Relaxed structures from a DFT study of these cases:
- an O vacancy with added N near the interface of amorphous Al2O3 on amorphous InGaZnO4
- an O vacancy near the interface of amorphous Al2O3 on amorphous InGaZnO4

They can include metastable forms and reference structures, such as a clean host or a free molecule. Learned potentials proposed many of the starting structures, and made any amorphous part.

A periodic cell (Al52Ga20In20O158Zn20), relaxed in r2SCAN:
270
Lattice="11 0 0 0 11 0 0 0 25.6374" pbc="T T T"
O 7.598 9.519 0.214
O 0.309 9.96 0.235
Ga 8.311 3.793 0.305
In 2.585 3.984 0.482
O 5.711 7.208 0.625
Zn 3.581 0.581 0.704
Zn 7.026 0.296 0.762
Ga 5.702 5.326 1.065
O 8.987 5.376 1.06
In 3.595 7.554 1.084
O 1.416 7.763 1.138
In 9.434 9.143 1.051
O 5.862 3.266 1.168
In 10.967 6.195 1.185
O 3.849 5.418 1.313
O 3.087 2.252 1.644
O 9.079 2.713 1.613
Zn 10.981 2.943 1.645
O 3.336 9.855 1.599
O 0.398 1.018 1.741
Zn 1.46 9.685 1.864
O 0.934 4.514 2.176
O 5.801 0.338 2.368
O 8.733 10.693 2.414
O 9.611 7.602 2.531
Ga 5.752 2.173 2.576
O 6.391 5.602 2.847
Zn 8.432 5.871 2.907
Ga 10.311 0.377 3.066
O 4.28 7.748 3.089
Ga 2.797 2.097 3.438
Zn 8.809 2.943 3.507
O 0.333 9.79 3.479
In 4.235 9.941 3.502
O 0.994 6.785 3.687
O 7.111 2.165 3.835
O 4.55 2.76 3.881
Zn 4.932 4.777 3.931
Ga 1.285 4.941 3.964
Ga 10.677 8.044 3.991
In 7.316 10.993 4.143
O 2.866 0.433 4.154
O 9.335 4.625 4.226
Zn 2.82 7.197 4.252
In 6.017 7.388 4.278
O 1.597 3.071 4.39
O 10.056 1.544 4.468
O 3.154 5.272 4.547
O 5.972 9.456 4.508
O 7.913 6.986 4.995
Zn 1.54 10.274 5.005
O 2.901 8.915 5.101
Ga 5.66 2.508 5.492
O 6.089 4.325 5.518
O 8.714 10.121 5.46
Zn 0.059 3.05 5.659
O 10.632 8.219 5.8
O 0.784 4.99 5.874
In 8.238 5.072 5.919
O 6.553 0.998 5.98
O 5.027 6.901 6.108
In 2.731 4.167 6.367
In 9.69 0.623 6.451
O 4.046 2.427 6.557
In 8.605 8.312 6.596
Zn 0.232 6.595 6.747
O 0.783 10.858 6.719
In 3.859 8.384 6.896
Zn 2.614 1.015 7.038
O 9.68 2.694 7.041
O 1.431 2.672 7.233
Zn 5.577 5.427 7.3
O 4.069 10.499 7.302
O 9.349 6.366 7.394
O 1.735 7.736 7.576
O 7.373 4.47 7.737
In 6.241 10.932 7.714
Ga 0.769 9.326 7.794
O 7.001 8.955 7.856
O 3.903 4.59 8.101
O 8.356 0.517 8.181
In 7.978 2.605 8.428
Ga 4.241 2.757 8.501
O 5.944 1.982 8.63
O 10.074 9.046 8.567
In 0.149 3.118 8.806
Zn 8.412 5.563 8.977
O 4.146 8.409 9.03
O 3.115 1.287 9.083
O 5.926 6.138 9.187
Ga 3.706 10.316 9.178
O 1.826 9.864 9.319
Zn 2.279 7.678 9.529
In 6.275 8.17 9.638
O 9.308 3.827 9.682
O 10.688 1.32 9.866
O 5.395 10.592 9.941
In 9.338 10.731 9.879
Ga 10.027 7.815 10.041
Zn 1.456 0.611 10.12
Ga 4.703 5.274 10.236
O 8.33 7.054 10.23
O 0.565 6.885 10.28
O 4.402 3.405 10.406
O 1.312 3.8 10.45
Zn 5.728 1.566 10.567
O 3.25 6.424 10.72
O 7.705 1.725 10.793
O 7.89 0.323 11.278
Ga 2.799 2.983 11.345
O 9.999 9.242 11.263
In 9.322 2.834 11.587
In 1.44 5.558 11.65
O 2.118 1.34 11.77
O 3.34 9.267 11.813
O 5.534 5.922 11.902
Zn 7.603 6.167 11.932
Ga 4.3 7.527 11.929
O 5.909 8.567 11.987
Zn 5.02 10.371 12.004
O 4.996 1.265 12.333
O 8.432 4.5 12.473
O 2.863 4.287 12.628
O 10.16 1.321 12.786
Ga 9.895 8.631 12.972
O 8.313 7.637 13.146
Ga 0.97 1.148 13.185
O 0.665 8.004 13.321
Ga 2.32 9.025 13.33
Zn 4.425 5.029 13.405
O 0.345 5.358 13.489
O 3.405 7.202 13.476
Ga 5.803 2.105 13.699
O 7.658 2.187 13.725
Ga 6.763 8.465 13.728
O 5.921 3.922 13.99
O 1.476 10.605 13.976
Al 7.842 4.005 14.077
O 6.673 10.272 14.104
In 8.748 0.558 14.225
O 1.077 2.535 14.328
O 9.654 9.731 14.42
Al 0.089 3.948 14.483
Al 0.658 6.735 14.569
O 9.438 3.677 14.986
O 7.568 5.536 15.035
O 3.159 9.15 15.064
O 5.836 7.614 15.185
Al 3.724 7.447 15.312
O 5.364 1.432 15.405
O 4.237 5.67 15.412
O 2.038 6.649 15.593
O 10.257 7.098 15.552
Al 2.014 10.35 15.723
Al 6.235 10.918 15.703
Al 5.942 5.623 15.814
O 3.162 3.351 15.874
Al 9.942 8.869 15.955
O 0.81 4.299 16.083
Al 2.598 5.008 16.124
Al 8.689 6.413 16.123
O 7.907 0.242 16.217
Al 1.48 2.474 16.169
O 2.321 0.947 16.316
O 8.313 8.212 16.368
O 0.511 9.574 16.409
Al 4.664 2.712 16.477
O 10.738 1.896 16.681
Al 9.729 3.371 16.806
O 5.827 4.051 16.795
O 5.567 9.705 16.763
Al 6.615 8.209 16.901
O 8.952 5.041 17.247
O 6.75 6.38 17.334
O 3.988 7.621 17.284
O 8.084 2.705 17.35
Al 7.317 4.239 17.704
O 2.781 10.093 17.663
Al 7.984 1.027 17.8
O 2.589 5.205 17.886
Al 4.255 9.258 17.86
O 4.374 1.866 17.966
O 1.688 2.596 18.123
Al 1.024 9.542 18.137
Al 2.698 1.009 18.188
Al 2.81 6.853 18.393
O 6.542 0.448 18.647
Al 10.978 1.761 18.605
O 10.373 3.49 18.581
O 1.442 7.905 18.588
Al 1.219 4.291 18.686
O 6.806 8.482 18.69
O 10.285 9.069 18.679
O 0.976 0.195 18.838
O 9.404 0.757 18.783
O 0.17 5.73 18.897
Al 7.257 6.771 19.148
Al 9.522 5.022 19.249
O 8.993 6.805 19.324
Al 10.755 7.41 19.315
O 7.503 4.716 19.378
Al 5.179 1.444 19.509
O 4.609 9.298 19.64
Al 9.537 10.275 19.717
Al 6.44 9.921 19.815
O 3.411 0.812 19.916
O 3.516 6.73 20.004
O 5.995 6.372 20.335
O 1.913 4.269 20.394
O 0.522 1.911 20.452
O 6.031 2.768 20.464
O 8.043 10.142 20.543
Al 1.027 0.206 20.745
Al 6.19 4.604 20.801
Al 4.907 7.738 20.782
O 5.641 0.307 20.904
O 2.077 9.736 20.851
O 9.815 4.718 20.987
O 0.15 7.447 21.042
Al 3.791 10.386 21.001
Al 2.998 5.474 21.117
O 10.49 10.401 21.136
Al 1.338 2.998 21.503
O 6.271 8.742 21.471
O 4.433 4.557 21.642
Al 6.644 1.638 21.836
Al 1.688 8.18 21.804
Al 0.116 5.772 21.87
O 3.674 8.336 22.006
O 1.898 6.31 22.212
Al 7.633 9.611 22.176
O 8.298 2.345 22.259
O 7.218 4.863 22.31
Al 8.89 4.193 22.409
O 2.743 2.46 22.502
O 1.06 0.479 22.559
O 0.508 4 22.666
O 3.916 10.946 22.789
Al 4.191 3.361 22.924
Al 10.652 10.268 22.912
O 7.039 0.107 23.037
O 9.108 9.09 23.024
O 5.647 2.38 23.139
O 9.84 5.944 23.141
Al 2.523 0.874 23.331
O 0.805 8.877 23.293
O 5.055 6.48 23.522
Al 4.184 7.954 23.64
Al 6.601 5.79 23.701
Al 9.318 7.473 23.792
Al 5.397 10.865 23.782
Al 8.73 1.737 23.887
O 10.037 0.566 24.2
O 9.337 3.56 24.201
O 7.608 7.189 24.193
Al 0.113 3.994 24.35
O 5.403 9.151 24.254
O 4.094 3.502 24.683
O 2.865 8.079 24.767
O 2.182 0.591 24.991
Al 5.742 2.659 25.035
Al 1.08 8.429 25.031
O 6.708 4.637 25.083
O 7.532 1.981 25.193
O 1.017 5.208 25.223
Al 6.596 8.253 25.208
O 5.231 0.839 25.264
O 10.299 7.704 25.25
O 0.607 2.632 25.356
Al 0.475 0.796 25.516
